Relaxed structures: Ca0.5Pb0.5Zr0.75Sn0.25O3/SrSnO3 on BaSnO3(001)

Each layer is strained to the substrate's lattice, and an alloy is one ordered cell. In a superlattice, the layers' middles were held while the interfaces relaxed.

A superlattice of the two layers (Ca5O72Pb6Sn16Sr13Zr8), relaxed in r2SCAN:
120
Lattice="5.842 0 0 0 5.842 0 0.0305 0.0568 47.9494" pbc="T T T"
Zr 0.018 0.025 0.032
Sn 2.888 2.915 0.027
O 4.488 4.237 0.323
O 4.124 1.254 0.367
O 0.568 0.017 2.021
Pb 5.751 2.865 1.979
O 2.442 3.178 2.025
Ca 2.961 5.599 2.022
O 4.141 1.255 3.594
O 4.517 4.241 3.637
Zr 5.834 0.019 4.017
Sn 2.931 2.924 4.004
O 1.326 1.624 4.379
O 1.691 4.591 4.411
Ca 2.876 0.246 5.988
O 3.38 2.701 5.989
Pb 0.121 3.048 5.996
O 5.259 5.846 6.011
O 1.718 4.641 7.603
O 1.293 1.658 7.651
Zr 0.011 0.021 8.015
Zr 2.932 2.942 8.015
O 4.146 1.243 8.428
O 4.571 4.225 8.38
O 0.6 0.039 10.023
Pb 5.747 2.838 10.032
O 2.483 3.182 10.04
Ca 2.985 5.635 10.038
O 4.168 1.285 11.61
O 4.533 4.261 11.65
Zr 0.017 0.031 12.023
Sn 2.938 2.952 12.023
O 1.342 1.643 12.396
O 1.708 4.618 12.437
O 5.276 0.023 14.023
Ca 2.89 0.268 14.008
O 3.392 2.722 14.006
Pb 0.129 3.065 14.015
O 1.734 4.668 15.619
O 1.301 1.684 15.665
Zr 0.021 0.049 16.025
Zr 2.946 2.965 16.028
O 4.157 1.261 16.445
O 4.587 4.245 16.397
O 0.606 0.065 18.033
O 2.491 3.186 18.04
Ca 2.996 5.661 18.045
Pb 5.765 2.884 18.073
O 4.177 1.326 19.674
O 4.478 4.33 19.681
Zr 0.04 0.046 20.023
Sn 2.926 2.968 20.029
O 1.352 1.657 20.37
O 1.637 4.572 20.38
O 3.369 2.862 22.042
O 5.459 0.047 22.065
Sr 2.929 0.192 22.054
Pb 0.139 3.04 22.096
O 1.363 1.646 23.758
O 1.637 4.574 23.751
Sn 2.975 2.976 24.046
Sn 0.016 0.043 24.05
O 4.268 1.379 24.377
O 4.532 4.315 24.384
O 0.462 0.145 26.036
Sr 5.843 2.827 26.045
O 2.518 3.064 26.037
Sr 2.979 5.753 26.052
O 4.264 1.368 27.734
O 4.564 4.287 27.734
Sn 0.031 0.054 28.028
Sn 2.951 2.976 28.026
O 1.341 1.663 28.324
O 1.642 4.585 28.325
Sr 2.92 0.205 30.019
O 3.378 2.884 30.017
Sr 0.061 3.125 30.018
O 5.445 5.805 30.018
O 1.34 1.666 31.709
O 1.642 4.587 31.709
Sn 0.03 0.057 32.007
Sn 2.951 2.978 32.007
O 4.261 1.368 32.304
O 4.563 4.289 32.304
O 0.457 0.149 34
Sr 5.841 2.829 34
O 2.525 3.07 34
Sr 2.983 5.75 34
O 4.261 1.368 35.695
O 4.563 4.289 35.695
Sn 0.03 0.057 35.992
Sn 2.951 2.978 35.992
O 1.34 1.666 36.29
O 1.642 4.587 36.29
Sr 2.92 0.206 37.985
O 3.378 2.886 37.985
Sr 0.062 3.127 37.985
O 5.446 5.807 37.985
O 1.34 1.667 39.682
O 1.643 4.588 39.679
Sn 0.031 0.057 39.976
Sn 2.953 2.979 39.98
O 4.262 1.369 40.274
O 4.565 4.29 40.274
O 0.461 0.146 41.968
Sr 5.845 2.831 41.964
O 2.529 3.077 41.972
Sr 2.985 5.749 41.97
O 4.266 1.374 43.653
O 4.571 4.286 43.669
Sn 0.031 0.063 43.956
Sn 2.962 2.978 43.969
O 1.35 1.668 44.256
O 1.65 4.589 44.264
Sr 0.073 3.146 45.915
O 5.468 5.835 45.943
Sr 2.931 0.207 45.952
O 3.4 2.873 45.97
O 1.318 1.697 47.63
O 1.635 4.582 47.626
